Relaxed structures from a DFT study of atomic O adsorbed on Ru(0001), with a full layer of H in fcc hollows

They can include metastable forms and reference structures, such as a clean host or a free molecule. Learned potentials proposed many of the starting structures, and made any amorphous part.

A slab (H16ORu64), relaxed in rev-vdW-DF2 with the first 32 atoms held:
81
Lattice="10.8452 0 0 -5.4226 9.3922 0 0 0 24.1272" pbc="T T F"
Ru 0 1.565 5.027
Ru 2.711 1.565 5.027
Ru 5.423 1.565 5.027
Ru 8.134 1.565 5.027
Ru -1.356 3.914 5.027
Ru 1.356 3.914 5.027
Ru 4.066 3.914 5.027
Ru 6.779 3.914 5.027
Ru -2.711 6.262 5.027
Ru 0 6.262 5.027
Ru 2.711 6.262 5.027
Ru 5.423 6.262 5.027
Ru -4.066 8.609 5.027
Ru -1.356 8.609 5.027
Ru 1.356 8.609 5.027
Ru 4.066 8.609 5.027
Ru 1.356 0.783 7.164
Ru 4.066 0.783 7.164
Ru 6.779 0.783 7.164
Ru 9.49 0.783 7.164
Ru 0 3.131 7.164
Ru 2.711 3.131 7.164
Ru 5.423 3.131 7.164
Ru 8.134 3.131 7.164
Ru -1.356 5.479 7.164
Ru 1.356 5.479 7.164
Ru 4.066 5.479 7.164
Ru 6.779 5.479 7.164
Ru -2.711 7.827 7.164
Ru 0 7.827 7.164
Ru 2.711 7.827 7.164
Ru 5.423 7.827 7.164
Ru 5.428 6.258 9.238
Ru 5.426 1.542 9.251
Ru 0.005 1.556 9.29
Ru 2.719 1.561 9.285
Ru 8.133 1.557 9.284
Ru -1.357 3.915 9.292
Ru 1.366 3.914 9.29
Ru 4.07 3.915 9.303
Ru 6.784 3.917 9.304
Ru -2.712 6.255 9.304
Ru 0.007 6.267 9.283
Ru 2.717 6.256 9.3
Ru -4.067 8.606 9.303
Ru -1.333 8.619 9.251
Ru 1.34 8.619 9.251
Ru 4.075 8.607 9.3
Ru 1.352 0.783 11.4
Ru 4.075 0.778 11.385
Ru 6.781 0.781 11.383
Ru 9.514 0.777 11.398
Ru 0.005 3.128 11.398
Ru 2.709 3.134 11.4
Ru 5.427 3.129 11.445
Ru 8.145 3.137 11.395
Ru -1.356 5.467 11.395
Ru 1.373 5.461 11.398
Ru 4.058 5.472 11.407
Ru 6.802 5.465 11.42
Ru -2.707 7.824 11.445
Ru 0.003 7.826 11.383
Ru 2.72 7.822 11.439
Ru 5.424 7.839 11.407
H -1.349 2.34 12.439
H 1.363 2.344 12.443
H 4.116 2.341 12.432
H 6.734 2.339 12.431
H 0.011 4.695 12.439
H -1.371 7.088 12.431
H 1.379 7.09 12.426
H 2.683 9.349 12.426
H -2.68 9.351 12.432
H 0.004 9.391 12.44
H 0.007 0.008 12.476
H -2.684 4.681 12.477
H 2.708 4.687 12.476
O 5.435 6.255 12.633
H 3.238 7.523 12.939
H 5.436 3.711 12.951
H -3.208 7.524 12.95

A slab (H16ORu64), relaxed in vdW-DF2 with the first 32 atoms held:
81
Lattice="11.1785 0 0 -5.5893 9.6809 0 0 0 24.8688" pbc="T T F"
Ru 0 1.613 5.181
Ru 2.795 1.613 5.181
Ru 5.589 1.613 5.181
Ru 8.384 1.613 5.181
Ru -1.398 4.034 5.181
Ru 1.398 4.034 5.181
Ru 4.191 4.034 5.181
Ru 6.987 4.034 5.181
Ru -2.795 6.455 5.181
Ru 0 6.455 5.181
Ru 2.795 6.455 5.181
Ru 5.589 6.455 5.181
Ru -4.191 8.874 5.181
Ru -1.398 8.874 5.181
Ru 1.398 8.874 5.181
Ru 4.191 8.874 5.181
Ru 1.398 0.807 7.384
Ru 4.191 0.807 7.384
Ru 6.987 0.807 7.384
Ru 9.782 0.807 7.384
Ru 0 3.227 7.384
Ru 2.795 3.227 7.384
Ru 5.589 3.227 7.384
Ru 8.384 3.227 7.384
Ru -1.398 5.647 7.384
Ru 1.398 5.647 7.384
Ru 4.191 5.647 7.384
Ru 6.987 5.647 7.384
Ru -2.795 8.068 7.384
Ru 0 8.068 7.384
Ru 2.795 8.068 7.384
Ru 5.589 8.068 7.384
Ru 5.593 1.587 9.528
Ru 5.595 6.451 9.522
Ru -1.372 8.884 9.528
Ru 1.38 8.884 9.528
Ru 0.005 1.605 9.575
Ru 2.804 1.608 9.569
Ru 8.383 1.605 9.566
Ru -1.398 4.034 9.576
Ru 1.408 4.034 9.574
Ru 4.199 4.033 9.595
Ru 6.99 4.035 9.595
Ru -2.794 6.451 9.595
Ru 0.007 6.46 9.566
Ru 2.801 6.452 9.592
Ru -4.187 8.869 9.595
Ru 4.197 8.87 9.591
Ru 4.207 0.798 11.732
Ru 6.985 0.804 11.73
Ru 9.812 0.797 11.749
Ru 0.005 3.224 11.749
Ru 8.395 3.239 11.746
Ru -1.402 5.632 11.746
Ru 1.421 5.625 11.749
Ru 0.002 8.072 11.73
Ru 1.386 0.803 11.751
Ru 2.793 3.239 11.75
Ru 5.594 3.221 11.821
Ru 4.156 5.626 11.752
Ru 7.04 5.617 11.768
Ru -2.787 8.067 11.821
Ru 2.8 8.065 11.812
Ru 5.59 8.11 11.752
H 1.401 7.301 12.746
H 2.762 9.658 12.746
H 0.007 0.032 12.824
H -1.394 2.413 12.765
H 1.405 2.416 12.768
H 4.222 2.401 12.753
H 6.958 2.401 12.754
H -2.75 4.814 12.825
H 0.008 4.842 12.765
H 2.771 4.819 12.824
H -1.397 7.297 12.754
H -2.762 9.661 12.753
H 0.005 9.679 12.771
O 5.605 6.446 12.924
H 5.599 3.812 13.334
H -3.297 7.766 13.334
H 3.321 7.764 13.323

A slab (H16ORu64), relaxed in RPBE with the first 32 atoms held:
81
Lattice="10.939 0 0 -5.4695 9.4735 0 0 0 24.336" pbc="T T F"
Ru 0 1.579 5.07
Ru 2.735 1.579 5.07
Ru 5.47 1.579 5.07
Ru 8.204 1.579 5.07
Ru -1.368 3.947 5.07
Ru 1.368 3.947 5.07
Ru 4.102 3.947 5.07
Ru 6.837 3.947 5.07
Ru -2.735 6.316 5.07
Ru 0 6.316 5.07
Ru 2.735 6.316 5.07
Ru 5.469 6.316 5.07
Ru -4.102 8.684 5.07
Ru -1.368 8.684 5.07
Ru 1.368 8.684 5.07
Ru 4.102 8.684 5.07
Ru 1.368 0.79 7.226
Ru 4.102 0.79 7.226
Ru 6.837 0.79 7.226
Ru 9.572 0.79 7.226
Ru 0 3.158 7.226
Ru 2.735 3.158 7.226
Ru 5.469 3.158 7.226
Ru 8.204 3.158 7.226
Ru -1.368 5.526 7.226
Ru 1.368 5.526 7.226
Ru 4.102 5.526 7.226
Ru 6.837 5.526 7.226
Ru -2.735 7.895 7.226
Ru 0 7.895 7.226
Ru 2.735 7.895 7.226
Ru 5.47 7.895 7.226
Ru 5.473 1.554 9.327
Ru 5.475 6.313 9.315
Ru -1.344 8.694 9.327
Ru 1.35 8.694 9.327
Ru 0.004 1.569 9.369
Ru 2.743 1.574 9.362
Ru 8.203 1.571 9.36
Ru -1.369 3.949 9.372
Ru 1.378 3.949 9.369
Ru 4.106 3.95 9.383
Ru 6.842 3.952 9.384
Ru -2.736 6.309 9.383
Ru 0.006 6.321 9.36
Ru 2.742 6.311 9.38
Ru -4.103 8.68 9.383
Ru 4.11 8.681 9.38
Ru 1.362 0.79 11.498
Ru 4.11 0.785 11.481
Ru 6.839 0.787 11.479
Ru 9.596 0.783 11.496
Ru 0.005 3.155 11.498
Ru 2.732 3.163 11.498
Ru 5.474 3.15 11.547
Ru 8.215 3.165 11.494
Ru -1.368 5.514 11.494
Ru 1.385 5.509 11.496
Ru 4.092 5.52 11.506
Ru 6.861 5.513 11.519
Ru -2.726 7.895 11.548
Ru 0.003 7.895 11.479
Ru 2.738 7.893 11.541
Ru 5.47 7.907 11.506
H 5.473 -0.001 12.519
H -1.362 2.361 12.519
H 1.374 2.365 12.523
H 4.154 2.367 12.515
H 6.788 2.364 12.514
H 0.009 4.737 12.519
H -1.389 7.152 12.515
H 1.395 7.153 12.509
H -2.707 9.427 12.516
H 2.708 9.426 12.509
H 0.005 0.012 12.555
H -2.707 4.72 12.557
H 2.728 4.726 12.555
O 5.482 6.309 12.737
H 3.238 7.605 13.044
H 5.484 3.713 13.056
H -3.209 7.604 13.056

A slab (H16ORu64), relaxed in rev-vdW-DF2 with the first 32 atoms held:
81
Lattice="10.8452 0 0 -5.4226 9.3922 0 0 0 24.1272" pbc="T T F"
Ru 0 1.565 5.027
Ru 2.711 1.565 5.027
Ru 5.423 1.565 5.027
Ru 8.134 1.565 5.027
Ru -1.356 3.914 5.027
Ru 1.356 3.914 5.027
Ru 4.066 3.914 5.027
Ru 6.779 3.914 5.027
Ru -2.711 6.262 5.027
Ru 0 6.262 5.027
Ru 2.711 6.262 5.027
Ru 5.423 6.262 5.027
Ru -4.066 8.609 5.027
Ru -1.356 8.609 5.027
Ru 1.356 8.609 5.027
Ru 4.066 8.609 5.027
Ru 1.356 0.783 7.164
Ru 4.066 0.783 7.164
Ru 6.779 0.783 7.164
Ru 9.49 0.783 7.164
Ru 0 3.131 7.164
Ru 2.711 3.131 7.164
Ru 5.423 3.131 7.164
Ru 8.134 3.131 7.164
Ru -1.356 5.479 7.164
Ru 1.356 5.479 7.164
Ru 4.066 5.479 7.164
Ru 6.779 5.479 7.164
Ru -2.711 7.827 7.164
Ru 0 7.827 7.164
Ru 2.711 7.827 7.164
Ru 5.423 7.827 7.164
Ru 0 1.56 9.269
Ru 2.718 1.562 9.269
Ru 5.424 1.565 9.281
Ru 8.141 1.567 9.28
Ru -1.353 3.912 9.306
Ru 1.361 3.916 9.269
Ru 4.067 3.912 9.308
Ru 6.782 3.909 9.278
Ru -2.705 6.261 9.278
Ru 0.002 6.255 9.28
Ru 2.717 6.256 9.28
Ru 5.423 6.261 9.28
Ru -4.066 8.61 9.308
Ru -1.354 8.609 9.281
Ru 1.359 8.608 9.277
Ru 4.074 8.608 9.28
Ru 1.359 0.812 11.402
Ru 4.09 0.77 11.388
Ru 6.781 0.785 11.392
Ru 9.472 0.766 11.392
Ru 0.036 3.11 11.402
Ru 2.687 3.113 11.403
Ru 5.441 3.125 11.399
Ru 8.129 3.126 11.402
Ru -1.354 5.486 11.401
Ru 1.361 5.502 11.392
Ru 4.074 5.49 11.401
Ru 6.783 5.476 11.387
Ru -2.697 7.814 11.399
Ru 0 7.824 11.392
Ru 2.722 7.821 11.394
Ru 5.416 7.816 11.401
H 5.426 -0.001 12.441
H 4.096 2.334 12.417
H 9.468 2.333 12.418
H -2.696 4.687 12.443
H 0.003 4.723 12.418
H 2.715 4.722 12.421
H 5.419 4.685 12.439
H 1.366 7.041 12.441
H -4.059 7.053 12.438
H -2.683 9.374 12.417
H 2.718 9.385 12.441
H 5.402 9.376 12.422
H 6.787 2.343 12.455
H -1.349 7.04 12.456
H 4.073 7.042 12.46
O 1.359 2.345 12.93
H 1.352 2.344 13.905

A slab (H16ORu64), relaxed in vdW-DF2 with the first 32 atoms held:
81
Lattice="11.1785 0 0 -5.5893 9.6809 0 0 0 24.8688" pbc="T T F"
Ru 0 1.613 5.181
Ru 2.795 1.613 5.181
Ru 5.589 1.613 5.181
Ru 8.384 1.613 5.181
Ru -1.398 4.034 5.181
Ru 1.398 4.034 5.181
Ru 4.191 4.034 5.181
Ru 6.987 4.034 5.181
Ru -2.795 6.455 5.181
Ru 0 6.455 5.181
Ru 2.795 6.455 5.181
Ru 5.589 6.455 5.181
Ru -4.191 8.874 5.181
Ru -1.398 8.874 5.181
Ru 1.398 8.874 5.181
Ru 4.191 8.874 5.181
Ru 1.398 0.807 7.384
Ru 4.191 0.807 7.384
Ru 6.987 0.807 7.384
Ru 9.782 0.807 7.384
Ru 0 3.227 7.384
Ru 2.795 3.227 7.384
Ru 5.589 3.227 7.384
Ru 8.384 3.227 7.384
Ru -1.398 5.647 7.384
Ru 1.398 5.647 7.384
Ru 4.191 5.647 7.384
Ru 6.987 5.647 7.384
Ru -2.795 8.068 7.384
Ru 0 8.068 7.384
Ru 2.795 8.068 7.384
Ru 5.589 8.068 7.384
Ru 0.004 1.606 9.551
Ru 2.806 1.607 9.552
Ru 5.595 1.611 9.567
Ru 8.394 1.613 9.565
Ru -1.389 4.029 9.599
Ru 1.406 4.034 9.551
Ru 4.195 4.03 9.599
Ru 6.994 4.027 9.56
Ru 0.006 6.446 9.565
Ru 2.804 6.447 9.566
Ru -2.784 6.452 9.56
Ru 5.593 6.452 9.562
Ru -4.187 8.874 9.599
Ru -1.392 8.871 9.567
Ru 1.404 8.871 9.563
Ru 4.203 8.87 9.566
Ru 4.223 0.789 11.736
Ru 6.994 0.809 11.744
Ru 9.764 0.786 11.74
Ru 6.996 5.642 11.734
Ru 1.407 5.672 11.74
Ru 0.002 8.061 11.744
Ru 2.812 8.058 11.746
Ru 1.403 0.835 11.753
Ru 0.044 3.202 11.752
Ru 2.773 3.208 11.753
Ru 5.619 3.217 11.751
Ru 8.377 3.219 11.753
Ru -1.394 5.658 11.753
Ru 4.205 5.661 11.752
Ru -2.771 8.047 11.751
Ru 5.584 8.051 11.752
H 4.223 2.418 12.736
H 9.765 2.416 12.737
H -0.004 4.857 12.736
H 2.808 4.862 12.742
H -2.777 9.656 12.736
H 5.577 9.66 12.743
H 6.995 2.41 12.794
H -2.782 4.834 12.769
H 5.592 4.83 12.764
H -4.181 7.264 12.765
H -1.384 7.259 12.794
H 1.407 7.256 12.772
H 4.197 7.258 12.797
H 0.007 9.677 12.772
H 2.804 9.675 12.772
O 1.405 2.416 13.326
H 1.398 2.418 14.297

A slab (H16ORu64), relaxed in RPBE with the first 32 atoms held:
81
Lattice="10.939 0 0 -5.4695 9.4735 0 0 0 24.336" pbc="T T F"
Ru 0 1.579 5.07
Ru 2.735 1.579 5.07
Ru 5.47 1.579 5.07
Ru 8.204 1.579 5.07
Ru -1.368 3.947 5.07
Ru 1.368 3.947 5.07
Ru 4.102 3.947 5.07
Ru 6.837 3.947 5.07
Ru -2.735 6.316 5.07
Ru 0 6.316 5.07
Ru 2.735 6.316 5.07
Ru 5.469 6.316 5.07
Ru -4.102 8.684 5.07
Ru -1.368 8.684 5.07
Ru 1.368 8.684 5.07
Ru 4.102 8.684 5.07
Ru 1.368 0.79 7.226
Ru 4.102 0.79 7.226
Ru 6.837 0.79 7.226
Ru 9.572 0.79 7.226
Ru 0 3.158 7.226
Ru 2.735 3.158 7.226
Ru 5.469 3.158 7.226
Ru 8.204 3.158 7.226
Ru -1.368 5.526 7.226
Ru 1.368 5.526 7.226
Ru 4.102 5.526 7.226
Ru 6.837 5.526 7.226
Ru -2.735 7.895 7.226
Ru 0 7.895 7.226
Ru 2.735 7.895 7.226
Ru 5.47 7.895 7.226
Ru 0.001 1.573 9.347
Ru 2.742 1.575 9.347
Ru 1.373 3.95 9.347
Ru 5.471 1.578 9.359
Ru 8.211 1.581 9.358
Ru -1.364 3.945 9.388
Ru 4.101 3.945 9.389
Ru 6.841 3.943 9.355
Ru -2.729 6.315 9.355
Ru 0.002 6.309 9.357
Ru 2.74 6.311 9.358
Ru 5.47 6.316 9.356
Ru -4.101 8.686 9.389
Ru -1.366 8.683 9.359
Ru 1.371 8.682 9.355
Ru 4.11 8.682 9.358
Ru 1.37 0.82 11.5
Ru 4.127 0.776 11.484
Ru 6.84 0.793 11.49
Ru 9.553 0.773 11.488
Ru 0.038 3.136 11.5
Ru 2.71 3.14 11.5
Ru 5.49 3.151 11.497
Ru 8.197 3.153 11.499
Ru -1.367 5.535 11.499
Ru 4.109 5.539 11.499
Ru 6.842 5.523 11.485
Ru 1.373 5.551 11.488
Ru -2.718 7.88 11.497
Ru -0.001 7.891 11.49
Ru 2.747 7.888 11.493
Ru 5.462 7.882 11.499
H 4.131 2.361 12.493
H 6.842 2.36 12.539
H 9.552 2.358 12.493
H -2.725 4.731 12.523
H 5.47 4.728 12.517
H -0.001 4.759 12.493
H 2.74 4.762 12.497
H -4.094 7.11 12.517
H -1.357 7.105 12.539
H 1.375 7.103 12.521
H 4.105 7.104 12.543
H -2.714 9.452 12.493
H 0.005 9.471 12.522
H 2.741 9.469 12.521
H 5.45 9.457 12.498
O 1.373 2.365 13.055
H 1.376 2.364 14.027
